Relaxed structures from a DFT study of Mg on Hf's site next to a vacancy of O in HfO2 (Pca21)

They can include metastable forms and reference structures, such as a clean host or a free molecule. Learned potentials proposed many of the starting structures, and made any amorphous part.

A periodic cell (Hf47MgO95), relaxed in HSE06:
143
Lattice="-5.245 -10.0681 5.0615 -5.245 5.0341 -10.1229 5.245 -5.0341 -10.1229" pbc="T T T"
Hf -0.169 -1.17 -17.725
O -1.402 0.18 -16.457
O -1.399 -4.84 -16.425
O -0.692 -2.174 -15.906
Hf -2.448 -6.203 -15.165
Hf 0.17 -3.856 -15.177
Hf -2.451 -1.178 -15.179
O -3.819 -5.212 -13.909
O -1.185 -4.848 -13.884
O -3.831 -0.189 -13.917
O -1.216 0.189 -13.924
O -4.525 -7.878 -13.402
O 0.769 -2.87 -13.352
O -4.518 -2.839 -13.352
O -1.892 -2.189 -13.384
O -1.889 -7.198 -13.348
Hf 2.529 -3.948 -12.824
Hf -2.803 -8.904 -12.673
Hf -0.141 -1.171 -12.669
Hf -5.441 -6.211 -12.633
Hf -0.174 -6.204 -12.609
Hf -2.803 -3.854 -12.64
Hf -2.79 1.16 -12.645
O -4.022 -10.268 -11.406
O -1.402 -9.854 -11.388
O -4.052 -5.218 -11.368
O 1.22 -4.875 -11.372
O 3.782 -4.859 -11.424
O -4.036 -0.186 -11.384
O -1.413 0.148 -11.395
O -1.467 -4.881 -11.346
O -3.33 -7.915 -10.867
O -0.592 -2.205 -10.858
O -5.937 -7.2 -10.795
O -0.683 -7.164 -10.798
O -3.303 -2.866 -10.827
O -5.94 -2.16 -10.827
O -3.342 2.173 -10.846
Hf -2.448 -11.237 -10.142
Hf -5.073 -8.903 -10.113
Hf 0.162 -8.902 -10.102
Hf -2.507 -6.259 -10.09
Hf 2.788 -6.192 -10.096
Hf -5.089 -3.865 -10.108
Hf -2.442 -1.177 -10.118
Hf -5.077 1.173 -10.115
Hf -0.02 -3.926 -10.006
O -3.834 -10.268 -8.883
O -1.217 -9.92 -8.862
O 1.36 -5.24 -8.863
O 4.012 -4.834 -8.874
O -3.817 -0.198 -8.863
O -1.21 0.179 -8.87
O -3.854 -5.227 -8.839
O -1.276 -4.901 -8.8
O -6.462 -4.846 -8.833
O -6.448 0.186 -8.839
O -1.925 -12.268 -8.354
O 0.762 -2.843 -8.418
O -1.86 -2.229 -8.361
O -4.53 -7.899 -8.322
O 0.709 -7.912 -8.296
O -7.174 -7.211 -8.296
O -1.916 -7.248 -8.293
O 3.326 -7.209 -8.326
O -4.532 -2.854 -8.307
O -7.165 -2.171 -8.305
O -4.539 2.164 -8.304
Hf 2.453 -8.908 -7.577
Hf -5.426 -6.235 -7.574
Hf -8.054 -3.855 -7.581
Hf -2.82 -3.868 -7.571
Hf 2.461 -3.834 -7.583
Hf -5.418 -1.179 -7.582
Hf -0.117 -1.149 -7.633
Hf -2.784 1.173 -7.59
Hf -0.232 -11.254 -7.523
Hf -2.781 -8.951 -7.547
Hf -0.178 -6.259 -7.54
O -4.04 -10.26 -6.364
O -1.388 0.177 -6.355
O 1.236 -10.29 -6.313
O -1.321 -9.797 -6.326
O -9.31 -5.199 -6.324
O -4.053 -5.222 -6.313
O 1.209 -5.22 -6.324
O -6.679 -4.85 -6.311
O -1.426 -4.849 -6.308
O -4.027 -0.192 -6.33
O -0.912 -12.317 -5.832
O -3.32 -7.893 -5.777
O 1.919 -7.895 -5.789
O -5.96 -7.226 -5.775
O -3.344 -2.865 -5.79
O 1.908 -2.864 -5.78
O -8.614 -2.836 -5.777
O -5.967 -2.181 -5.787
O -0.696 -2.194 -5.83
O -3.312 2.144 -5.762
O -0.687 -7.174 -5.723
Hf 0.13 -13.876 -5.07
Hf -5.033 -8.931 -5.066
Hf 0.171 -8.908 -5.051
Hf -7.706 -6.217 -5.055
Hf 0.165 -3.872 -5.057
Hf -2.422 -1.209 -5.112
Hf -2.46 -6.212 -5.035
Hf -5.096 -3.861 -5.05
Mg -2.292 -11.042 -4.879
O -3.835 -10.229 -3.792
O -9.101 -5.228 -3.804
O -3.842 -5.199 -3.79
O -6.47 -4.845 -3.793
O -1.217 -4.834 -3.78
O -3.819 -0.24 -3.814
O -1.203 0.168 -3.838
O -1.167 -9.814 -3.725
O -4.531 -7.875 -3.257
O -4.551 -2.845 -3.25
O -1.905 -2.173 -3.282
O -1.894 -12.244 -3.16
O -7.17 -7.196 -3.239
O -1.928 -7.181 -3.222
O 0.706 -2.868 -3.249
Hf -2.783 -8.907 -2.541
Hf -5.407 -6.207 -2.531
Hf -0.176 -6.21 -2.52
Hf -2.798 -3.843 -2.53
Hf -0.156 -1.195 -2.52
O -4.023 -10.254 -1.259
O -4.03 -5.195 -1.259
O -1.42 -9.873 -1.227
O -1.421 -4.821 -1.245
O -3.377 -2.766 -0.774
O -3.327 -7.884 -0.715
O -5.948 -7.202 -0.741
O -0.713 -2.166 -0.714
Hf -2.45 -11.247 0.013
Hf -5.046 -8.87 -0.01
Hf -2.454 -6.203 0.013
O -3.839 -10.256 1.27
O -3.826 -5.202 1.262
O -4.551 -7.892 1.814

A periodic cell (Hf47MgO95, charge -1, net moment 1 μB), relaxed in HSE06:
143
Lattice="-5.245 -10.0681 5.0615 -5.245 5.0341 -10.1229 5.245 -5.0341 -10.1229" pbc="T T T"
Hf -0.172 -1.17 -17.716
O -1.398 -4.841 -16.437
O -1.404 0.183 -16.45
O -0.698 -2.173 -15.899
Hf -2.453 -6.205 -15.174
Hf 0.172 -3.861 -15.179
Hf -2.454 -1.18 -15.176
O -3.832 -5.219 -13.916
O -1.204 -4.848 -13.904
O -3.835 -0.189 -13.913
O -1.213 0.191 -13.915
O -4.531 -7.889 -13.386
O -1.908 -7.205 -13.364
O -4.533 -2.852 -13.354
O 0.724 -2.877 -13.352
O -1.91 -2.18 -13.37
Hf -2.801 -8.899 -12.664
Hf 2.475 -3.891 -12.718
Hf -5.443 -6.21 -12.644
Hf -0.174 -6.206 -12.631
Hf -2.805 -3.858 -12.647
Hf -0.145 -1.169 -12.646
Hf -2.794 1.165 -12.644
O -4.027 -10.261 -11.399
O -1.404 -9.868 -11.394
O -4.04 -5.22 -11.376
O 1.199 -5.106 -11.39
O -1.437 -4.862 -11.367
O 3.798 -4.857 -11.397
O -4.044 -0.185 -11.383
O -1.433 0.159 -11.388
O -3.323 -7.907 -10.856
O -5.931 -7.191 -10.789
O -0.695 -7.19 -10.819
O -3.314 -2.864 -10.832
O -5.941 -2.163 -10.824
O -0.638 -2.182 -10.83
O -3.338 2.172 -10.837
Hf -2.448 -11.238 -10.134
Hf -5.07 -8.897 -10.11
Hf 0.164 -8.904 -10.106
Hf -2.476 -6.235 -10.1
Hf 2.784 -6.199 -10.107
Hf -5.082 -3.867 -10.114
Hf 0.097 -3.894 -10.071
Hf -2.451 -1.177 -10.114
Hf -5.082 1.173 -10.116
O -3.835 -10.269 -8.877
O -1.222 -9.904 -8.868
O 1.387 -5.239 -8.858
O 4.023 -4.846 -8.864
O -3.833 -0.193 -8.86
O -1.225 0.193 -8.864
O -3.837 -5.217 -8.847
O -1.231 -4.864 -8.834
O -6.457 -4.847 -8.839
O -6.455 0.186 -8.846
O -1.93 -12.255 -8.342
O -4.53 -7.89 -8.323
O 0.704 -7.905 -8.299
O -7.173 -7.205 -8.291
O -1.917 -7.221 -8.293
O 3.327 -7.211 -8.315
O -4.536 -2.857 -8.306
O 0.71 -2.872 -8.331
O -7.163 -2.171 -8.302
O -1.897 -2.184 -8.323
O -4.542 2.166 -8.305
Hf 2.447 -8.902 -7.58
Hf -5.417 -6.227 -7.577
Hf -0.175 -6.231 -7.56
Hf -8.05 -3.856 -7.582
Hf -2.8 -3.857 -7.579
Hf 2.456 -3.839 -7.59
Hf -5.416 -1.176 -7.586
Hf -0.132 -1.152 -7.623
Hf -2.788 1.174 -7.591
Hf -0.228 -11.251 -7.529
Hf -2.782 -8.938 -7.546
O -4.077 -10.2 -6.379
O 1.237 -10.284 -6.318
O -1.337 -9.807 -6.336
O -9.299 -5.208 -6.325
O -4.043 -5.214 -6.32
O 1.211 -5.223 -6.319
O -6.667 -4.846 -6.317
O -1.416 -4.84 -6.317
O -4.024 -0.191 -6.331
O -1.393 0.189 -6.339
O -0.798 -12.291 -5.816
O -3.322 -7.878 -5.772
O 1.917 -7.9 -5.781
O -5.957 -7.216 -5.777
O -8.583 -2.857 -5.772
O -3.331 -2.86 -5.78
O 1.919 -2.872 -5.758
O -5.954 -2.172 -5.782
O -0.694 -2.174 -5.792
O -3.324 2.159 -5.774
O -0.688 -7.174 -5.736
Hf 0.139 -13.89 -5.064
Hf -5.046 -8.923 -5.06
Hf 0.149 -8.918 -5.059
Hf -7.702 -6.212 -5.057
Hf -5.084 -3.858 -5.054
Hf 0.17 -3.862 -5.056
Hf -2.43 -1.184 -5.081
Hf -2.452 -6.209 -5.042
Mg -2.342 -11.162 -4.905
O -3.856 -10.249 -3.8
O -9.089 -5.232 -3.797
O -3.839 -5.207 -3.792
O -6.462 -4.847 -3.797
O -1.215 -4.835 -3.783
O -3.829 -0.211 -3.807
O -1.206 0.183 -3.807
O -1.191 -9.839 -3.747
O -4.531 -7.883 -3.251
O -1.917 -2.169 -3.259
O -7.168 -7.199 -3.242
O -1.928 -7.191 -3.229
O -4.547 -2.856 -3.246
O 0.7 -2.865 -3.24
O -1.897 -12.246 -3.138
Hf -2.788 -8.926 -2.557
Hf -5.409 -6.211 -2.531
Hf -0.178 -6.215 -2.522
Hf -2.796 -3.851 -2.524
Hf -0.168 -1.18 -2.522
O -4.021 -10.26 -1.26
O -4.034 -5.213 -1.262
O -1.422 -4.837 -1.251
O -1.413 -9.871 -1.237
O -3.325 -7.895 -0.716
O -5.948 -7.205 -0.734
O -3.35 -2.826 -0.737
O -0.712 -2.171 -0.716
Hf -2.446 -11.248 0.01
Hf -5.056 -8.879 0
Hf -2.46 -6.213 0.011
O -3.836 -10.257 1.27
O -3.831 -5.208 1.263
O -4.542 -7.89 1.812

A periodic cell (Hf47MgO95, charge -2), relaxed in HSE06:
143
Lattice="-5.245 -10.0681 5.0615 -5.245 5.0341 -10.1229 5.245 -5.0341 -10.1229" pbc="T T T"
Hf -0.182 -1.181 -17.701
O -1.41 -4.848 -16.456
O -1.404 0.199 -16.442
O -0.715 -2.168 -15.897
Hf -2.454 -6.205 -15.182
Hf 0.172 -3.859 -15.189
Hf -2.504 -1.137 -15.185
O -3.832 -5.219 -13.916
O -1.215 -4.843 -13.917
O -3.827 -0.201 -13.887
O -1.217 0.189 -13.921
O -4.534 -7.894 -13.373
O -1.916 -7.205 -13.377
O -4.537 -2.857 -13.37
O 0.707 -2.862 -13.383
O -1.92 -2.173 -13.367
Hf -2.794 -8.895 -12.653
Hf -0.163 -6.207 -12.66
Hf 2.452 -3.874 -12.664
Hf -0.182 -1.178 -12.655
Hf -5.42 -6.209 -12.643
Hf -2.799 -3.847 -12.64
Hf -2.817 1.17 -12.648
O -4.029 -10.254 -11.387
O -1.405 -9.873 -11.386
O -4.035 -5.214 -11.385
O 1.216 -5.224 -11.4
O -1.405 -4.848 -11.369
O 3.83 -4.833 -11.376
O -4.034 -0.198 -11.379
O -1.401 0.187 -11.38
O -3.328 -7.89 -10.854
O -0.695 -7.205 -10.857
O 1.914 -2.861 -10.862
O -0.71 -2.181 -10.855
O -5.928 -7.195 -10.831
O -3.322 -2.869 -10.827
O -5.943 -2.157 -10.843
O -3.298 2.146 -10.776
Hf -2.445 -11.242 -10.119
Hf -5.082 -8.896 -10.119
Hf 0.184 -8.877 -10.106
Hf -2.447 -6.224 -10.111
Hf 2.787 -6.203 -10.109
Hf 0.181 -3.862 -10.119
Hf -5.077 -3.84 -10.113
Hf -2.445 -1.178 -10.111
Hf -5.065 1.175 -10.127
O -3.834 -10.255 -8.861
O -1.205 -9.903 -8.86
O -3.829 -5.237 -8.854
O 1.403 -5.203 -8.878
O -3.84 -0.193 -8.855
O -6.458 0.191 -8.873
O 4.037 -4.855 -8.847
O -6.454 -4.836 -8.848
O -1.207 -4.815 -8.791
O -1.212 0.177 -8.841
O -1.904 -7.256 -8.372
O 0.72 -2.832 -8.361
O -1.916 -12.248 -8.314
O -4.543 -7.9 -8.315
O 0.687 -7.91 -8.287
O -7.154 -7.206 -8.308
O 3.313 -7.202 -8.294
O -4.554 -2.879 -8.289
O -7.169 -2.167 -8.314
O -1.931 -2.185 -8.315
O -4.549 2.161 -8.29
Hf -0.171 -11.245 -7.586
Hf -2.795 -8.89 -7.587
Hf 2.437 -8.887 -7.585
Hf -5.423 -6.212 -7.593
Hf -8.037 -3.86 -7.591
Hf -2.755 -3.92 -7.568
Hf -5.41 -1.18 -7.599
Hf -2.791 1.165 -7.588
Hf -0.188 -6.173 -7.514
Hf 2.4 -3.852 -7.539
Hf -0.191 -1.226 -7.528
O -4.036 -10.27 -6.328
O 1.21 -10.258 -6.322
O -1.41 -9.879 -6.322
O -9.271 -5.222 -6.316
O -4.051 -5.22 -6.325
O 1.212 -5.237 -6.34
O -6.659 -4.846 -6.323
O -4.027 -0.201 -6.332
O -1.415 0.208 -6.312
O -0.701 -12.24 -5.778
O -3.334 -7.902 -5.797
O 1.916 -7.906 -5.766
O -5.944 -7.202 -5.768
O -0.711 -7.184 -5.751
O -8.57 -2.861 -5.776
O 1.935 -2.815 -5.813
O -5.948 -2.166 -5.781
O -0.745 -2.196 -5.81
O -3.328 2.173 -5.779
O -3.31 -2.914 -5.75
Hf -2.456 -6.162 -5.125
Hf -5.081 -3.861 -5.062
Hf -2.411 -1.22 -5.06
Hf 0.16 -13.934 -5.048
Hf -2.458 -11.25 -5.045
Hf -5.068 -8.905 -5.048
Hf 0.168 -8.885 -5.046
Hf -7.694 -6.214 -5.048
Mg 0.247 -3.757 -4.925
O -1.265 -4.827 -3.898
O -3.811 -10.231 -3.801
O -1.201 -9.884 -3.793
O -9.083 -5.225 -3.79
O -3.877 -5.231 -3.805
O -6.473 -4.84 -3.792
O -3.842 -0.19 -3.805
O -1.21 0.187 -3.793
O -1.906 -12.248 -3.253
O -4.541 -2.862 -3.254
O -4.548 -7.894 -3.239
O -7.164 -7.198 -3.229
O -1.903 -7.207 -3.239
O -1.929 -2.148 -3.212
O 0.728 -2.845 -3.106
Hf -0.183 -6.149 -2.609
Hf -2.777 -3.879 -2.58
Hf -2.786 -8.873 -2.528
Hf -5.409 -6.2 -2.528
Hf -0.165 -1.187 -2.51
O -4.042 -10.233 -1.263
O -1.414 -9.88 -1.264
O -4.017 -5.216 -1.27
O -1.393 -4.829 -1.305
O -3.327 -7.887 -0.707
O -5.942 -7.196 -0.71
O -3.314 -2.867 -0.711
O -0.691 -2.149 -0.672
Hf -2.467 -11.257 -0.003
Hf -5.078 -8.895 0.005
Hf -2.435 -6.2 -0.016
O -3.834 -10.252 1.268
O -3.829 -5.228 1.265
O -4.543 -7.9 1.824

A periodic cell (Hf47MgO95), relaxed in DD-r2SCAN (21.2% exact exchange):
143
Lattice="-5.2256 -10.0338 5.043 -5.2256 5.0169 -10.086 5.2256 -5.0169 -10.086" pbc="T T T"
Hf -0.168 -1.163 -17.661
O -1.385 -4.817 -16.366
O -1.387 0.187 -16.397
O -0.682 -2.158 -15.836
Hf -2.437 -6.179 -15.109
Hf 0.171 -3.843 -15.122
Hf -2.441 -1.17 -15.123
O -3.811 -5.198 -13.859
O -3.823 -0.193 -13.866
O -1.217 0.196 -13.873
O -1.185 -4.824 -13.835
O -4.514 -7.856 -13.343
O -1.886 -7.165 -13.288
O 0.762 -2.864 -13.293
O -4.506 -2.836 -13.291
O -1.889 -2.173 -13.322
Hf 2.522 -3.928 -12.775
Hf -2.791 -8.873 -12.628
Hf -5.42 -6.183 -12.591
Hf -0.169 -6.178 -12.562
Hf -2.79 -3.842 -12.594
Hf -0.137 -1.164 -12.621
Hf -2.776 1.156 -12.599
O -3.999 -10.237 -11.366
O 3.779 -4.834 -11.383
O -1.396 0.156 -11.354
O -1.387 -9.812 -11.35
O -4.028 -5.205 -11.328
O -1.452 -4.857 -11.307
O 1.227 -4.864 -11.325
O -4.011 -0.19 -11.342
O -3.309 -7.894 -10.816
O -3.283 -2.862 -10.775
O -0.586 -2.188 -10.806
O -5.911 -2.143 -10.775
O -3.321 2.16 -10.794
O -5.907 -7.166 -10.746
O -0.673 -7.13 -10.747
Hf -2.437 -11.195 -10.108
Hf -5.054 -8.872 -10.078
Hf 0.162 -8.871 -10.066
Hf -2.497 -6.233 -10.054
Hf 2.777 -6.165 -10.061
Hf -5.068 -3.851 -10.072
Hf -2.432 -1.169 -10.082
Hf -5.058 1.169 -10.078
Hf -0.017 -3.911 -9.969
O -3.826 -10.237 -8.851
O -1.219 -9.877 -8.833
O -3.845 -5.213 -8.808
O 1.349 -5.226 -8.829
O -1.276 -4.877 -8.77
O -6.444 -4.822 -8.803
O 3.99 -4.808 -8.841
O -3.809 -0.201 -8.83
O -6.432 0.194 -8.808
O -1.212 0.187 -8.838
O 0.753 -2.839 -8.372
O -1.92 -12.216 -8.318
O -4.518 -7.879 -8.279
O 0.701 -7.891 -8.255
O -7.152 -7.177 -8.255
O -1.914 -7.213 -8.252
O 3.308 -7.175 -8.284
O -4.521 -2.85 -8.264
O -7.143 -2.154 -8.264
O -1.858 -2.211 -8.318
O -4.527 2.151 -8.261
Hf -8.021 -3.842 -7.555
Hf 2.454 -3.82 -7.553
Hf -5.396 -1.17 -7.555
Hf -0.116 -1.141 -7.604
Hf -2.771 1.169 -7.563
Hf -0.227 -11.209 -7.499
Hf -2.768 -8.92 -7.521
Hf 2.446 -8.877 -7.549
Hf -5.404 -6.21 -7.546
Hf -0.175 -6.233 -7.513
Hf -2.808 -3.854 -7.542
O 1.239 -10.259 -6.29
O -4.01 -10.235 -6.338
O -1.307 -9.755 -6.307
O -9.265 -5.186 -6.302
O -4.029 -5.208 -6.29
O 1.214 -5.205 -6.3
O -6.645 -4.826 -6.29
O -1.412 -4.826 -6.287
O -4.002 -0.196 -6.306
O -1.374 0.184 -6.332
O -0.905 -12.266 -5.802
O 1.92 -7.874 -5.756
O -3.324 -2.861 -5.757
O -5.937 -2.165 -5.755
O -0.686 -2.178 -5.796
O -3.301 -7.872 -5.745
O -5.931 -7.193 -5.742
O -0.676 -7.14 -5.69
O 1.909 -2.86 -5.745
O -8.574 -2.832 -5.745
O -3.292 2.131 -5.729
Hf 0.129 -13.829 -5.053
Hf -2.413 -1.2 -5.091
Hf -5.013 -8.901 -5.048
Hf 0.171 -8.877 -5.033
Hf -7.677 -6.191 -5.037
Hf -2.45 -6.187 -5.017
Hf 0.165 -3.859 -5.037
Hf -5.076 -3.848 -5.032
Mg -2.293 -10.999 -4.87
O -3.827 -10.197 -3.779
O -9.074 -5.213 -3.792
O -3.833 -5.185 -3.776
O -6.453 -4.821 -3.782
O -1.219 -4.811 -3.768
O -3.809 -0.24 -3.796
O -1.202 0.173 -3.825
O -1.171 -9.776 -3.718
O -1.901 -2.157 -3.258
O -4.52 -7.855 -3.234
O -7.149 -7.162 -3.215
O -1.926 -7.148 -3.2
O 0.699 -2.865 -3.224
O -4.538 -2.84 -3.228
O -1.895 -12.191 -3.138
Hf -2.771 -8.877 -2.533
Hf -5.385 -6.182 -2.523
Hf -0.173 -6.185 -2.511
Hf -2.785 -3.831 -2.521
Hf -0.152 -1.187 -2.512
O -3.999 -10.223 -1.255
O -4.006 -5.181 -1.254
O -1.405 -9.832 -1.226
O -1.407 -4.797 -1.242
O -3.358 -2.762 -0.761
O -3.307 -7.863 -0.701
O -5.918 -7.168 -0.729
O -0.703 -2.149 -0.698
Hf -2.439 -11.205 0.012
Hf -5.027 -8.841 -0.011
Hf -2.444 -6.178 0.013
O -3.83 -10.225 1.264
O -3.82 -5.19 1.259
O -4.539 -7.871 1.819

A periodic cell (Hf47MgO95, charge -1, net moment 1 μB), relaxed in DD-r2SCAN (21.2% exact exchange):
143
Lattice="-5.2256 -10.0338 5.043 -5.2256 5.0169 -10.086 5.2256 -5.0169 -10.086" pbc="T T T"
Hf -0.17 -1.164 -17.654
O -1.385 -4.819 -16.381
O -1.391 0.189 -16.392
O -0.689 -2.157 -15.831
Hf -2.444 -6.181 -15.121
Hf 0.171 -3.849 -15.126
Hf -2.445 -1.173 -15.122
O -3.824 -5.205 -13.868
O -1.206 -4.825 -13.857
O -3.828 -0.193 -13.865
O -1.216 0.197 -13.867
O -4.521 -7.868 -13.328
O -1.906 -7.173 -13.306
O 0.714 -2.872 -13.295
O -4.521 -2.849 -13.294
O -1.909 -2.164 -13.311
Hf 2.465 -3.875 -12.668
Hf -2.789 -8.87 -12.621
Hf -5.422 -6.184 -12.603
Hf -0.172 -6.182 -12.588
Hf -2.793 -3.846 -12.602
Hf -0.144 -1.161 -12.602
Hf -2.782 1.161 -12.6
O -4.004 -10.231 -11.36
O -1.391 -9.828 -11.356
O 3.793 -4.834 -11.357
O -4.017 -5.208 -11.338
O 1.204 -5.1 -11.348
O -1.422 -4.838 -11.33
O -4.02 -0.19 -11.344
O -1.417 0.167 -11.348
O -3.304 -7.886 -10.806
O -0.686 -7.158 -10.772
O -3.295 -2.861 -10.781
O -0.633 -2.166 -10.781
O -5.913 -2.147 -10.774
O -3.319 2.158 -10.788
O -5.902 -7.159 -10.743
Hf -2.439 -11.197 -10.1
Hf -5.052 -8.867 -10.076
Hf 0.163 -8.874 -10.072
Hf -2.465 -6.21 -10.066
Hf 2.774 -6.176 -10.073
Hf -5.062 -3.854 -10.079
Hf -2.442 -1.17 -10.08
Hf -5.063 1.168 -10.082
Hf 0.101 -3.88 -10.04
O -3.828 -10.238 -8.848
O -1.225 -9.863 -8.839
O -3.83 -5.204 -8.817
O 1.377 -5.225 -8.828
O -6.44 -4.824 -8.811
O -1.232 -4.84 -8.807
O 4.001 -4.823 -8.833
O -3.826 -0.197 -8.83
O -6.439 0.192 -8.817
O -1.227 0.199 -8.834
O -1.927 -12.206 -8.306
O -4.519 -7.871 -8.283
O 0.696 -7.883 -8.261
O -7.152 -7.172 -8.252
O -1.915 -7.188 -8.254
O 3.309 -7.179 -8.275
O -4.525 -2.854 -8.265
O 0.702 -2.869 -8.29
O -7.142 -2.155 -8.262
O -1.897 -2.168 -8.282
O -4.531 2.152 -8.265
Hf 2.439 -8.873 -7.554
Hf -5.395 -6.203 -7.552
Hf -8.019 -3.844 -7.557
Hf -2.788 -3.844 -7.554
Hf 2.449 -3.826 -7.562
Hf -5.395 -1.169 -7.561
Hf -0.131 -1.147 -7.596
Hf -2.776 1.168 -7.565
Hf -0.225 -11.209 -7.506
Hf -2.771 -8.909 -7.523
Hf -0.173 -6.206 -7.536
O -4.049 -10.176 -6.354
O 1.239 -10.253 -6.298
O -1.325 -9.765 -6.318
O -9.255 -5.196 -6.305
O -4.019 -5.202 -6.3
O 1.215 -5.21 -6.299
O -6.634 -4.823 -6.297
O -1.403 -4.817 -6.298
O -4.001 -0.196 -6.309
O -1.38 0.195 -6.318
O -0.792 -12.238 -5.785
O 1.917 -7.879 -5.75
O -5.925 -2.157 -5.751
O -0.685 -2.159 -5.761
O -3.304 -7.858 -5.743
O -5.928 -7.183 -5.747
O -0.678 -7.141 -5.706
O -8.545 -2.853 -5.741
O -3.312 -2.856 -5.749
O 1.919 -2.868 -5.726
O -3.306 2.146 -5.744
Hf -2.422 -1.176 -5.063
Hf 0.137 -13.843 -5.048
Hf -5.027 -8.895 -5.044
Hf 0.149 -8.887 -5.042
Hf -7.674 -6.187 -5.042
Hf -2.443 -6.185 -5.027
Hf -5.065 -3.846 -5.038
Hf 0.169 -3.85 -5.039
Mg -2.339 -11.115 -4.894
O -3.847 -10.218 -3.788
O -9.062 -5.217 -3.787
O -3.831 -5.195 -3.781
O -6.446 -4.824 -3.787
O -1.218 -4.812 -3.773
O -3.822 -0.213 -3.794
O -1.208 0.187 -3.795
O -1.194 -9.8 -3.74
O -4.52 -7.863 -3.23
O -7.148 -7.166 -3.221
O -1.926 -7.159 -3.208
O -4.535 -2.852 -3.225
O 0.692 -2.862 -3.218
O -1.915 -2.154 -3.237
O -1.898 -12.194 -3.119
Hf -2.777 -8.897 -2.549
Hf -5.389 -6.188 -2.525
Hf -0.176 -6.191 -2.515
Hf -2.785 -3.84 -2.518
Hf -0.166 -1.173 -2.515
O -3.999 -10.23 -1.258
O -4.011 -5.201 -1.26
O -1.399 -9.831 -1.237
O -1.408 -4.815 -1.25
O -3.306 -7.876 -0.703
O -5.92 -7.173 -0.723
O -3.33 -2.825 -0.724
O -0.703 -2.155 -0.703
Hf -2.437 -11.206 0.007
Hf -5.039 -8.851 -0.002
Hf -2.452 -6.189 0.009
O -3.828 -10.228 1.262
O -3.826 -5.197 1.258
O -4.531 -7.87 1.816
